Relaxed structures: In0.125Ga0.875As/In0.5625Ga0.4375As0.5625P0.4375 on GaAs(001)

Each layer is strained to the substrate's lattice, and an alloy is one quasirandom cell.

A superlattice of the two layers (As36Ga32In16P12), relaxed in r2SCAN:
96
Lattice="7.9917 0 0 0 7.9917 0 0 0 35.1316" pbc="T T T"
Ga 3.988 0.015 0.682
Ga 0.003 4.009 0.659
Ga 3.989 3.987 0.657
In 0.01 7.986 0.668
As 1.998 3.98 2.123
As 5.992 4.066 2.059
As 2.086 0.019 2.218
As 5.903 7.917 2.154
Ga 2.013 2.018 3.62
In 5.985 2.021 3.631
Ga 2.016 5.978 3.586
Ga 5.972 5.972 3.592
As 0 5.992 5.013
As 3.993 5.977 5.046
As 0.096 2 5.124
As 3.904 2.008 5.144
Ga 0.018 4.019 6.493
Ga 3.981 4.014 6.5
Ga 0.016 7.97 6.494
Ga 3.98 7.97 6.501
As 2.009 4.013 7.917
As 5.985 3.999 7.894
As 1.997 7.979 7.939
As 5.995 7.991 7.918
Ga 2.01 2.016 9.337
Ga 5.982 2.015 9.34
Ga 2.008 5.981 9.334
Ga 5.98 5.979 9.335
As 0.005 2.087 10.734
As 0.013 5.913 10.705
As 3.992 2.004 10.802
As 3.977 5.988 10.769
Ga 0.028 4.02 12.225
Ga 3.977 4.018 12.228
In 0.03 7.979 12.249
Ga 3.974 7.969 12.204
As 5.998 4.101 13.601
As 2.004 4.006 13.716
As 5.882 7.889 13.676
As 2.118 7.985 13.784
In 5.961 2.016 15.122
Ga 2.048 2.007 15.167
Ga 2.032 5.987 15.202
Ga 5.962 5.981 15.163
As 0.082 1.926 16.585
As 7.974 6.067 16.571
As 3.931 2.028 16.706
As 4.015 5.959 16.67
Ga 4.032 0.003 18.064
Ga 7.952 0.019 18.067
Ga 4.022 3.988 18.143
In 7.968 3.983 18.144
As 2.003 0.05 19.442
P 5.984 0.068 19.432
As 2.109 3.931 19.624
P 5.88 3.912 19.582
Ga 5.916 1.947 20.908
Ga 2.073 1.929 20.994
In 5.952 6.029 20.996
In 2.026 6.052 21.088
As 7.973 1.967 22.281
P 4.016 1.869 22.385
P 7.97 6 22.505
P 4.006 6.106 22.615
Ga 4.03 0.049 23.942
In 3.979 3.93 23.91
In 7.967 0.012 24.007
In 0.026 3.963 23.957
P 5.869 0.006 25.396
As 2.124 0.084 25.493
As 5.982 4.016 25.522
As 2.019 3.901 25.629
In 5.956 1.927 26.998
Ga 2.049 1.945 27.068
In 2.073 6.034 27.129
In 5.905 6.09 27.061
As 0.071 1.872 28.487
As 3.938 1.981 28.611
As 7.959 6.121 28.649
P 4.019 6.014 28.757
In 7.949 3.936 30.05
Ga 4.036 3.997 30.017
Ga 4.023 0.004 30.072
Ga 7.95 0.067 30.11
As 2.006 0.092 31.475
P 5.969 0.104 31.457
As 2.116 3.908 31.486
P 5.867 3.897 31.487
Ga 5.892 2.003 32.905
In 5.945 5.993 32.922
Ga 2.091 2.005 32.984
In 2.025 5.991 32.99
As 7.973 2.093 34.258
P 4.009 1.985 34.41
P 7.974 5.896 34.415
P 3.993 6.01 34.538
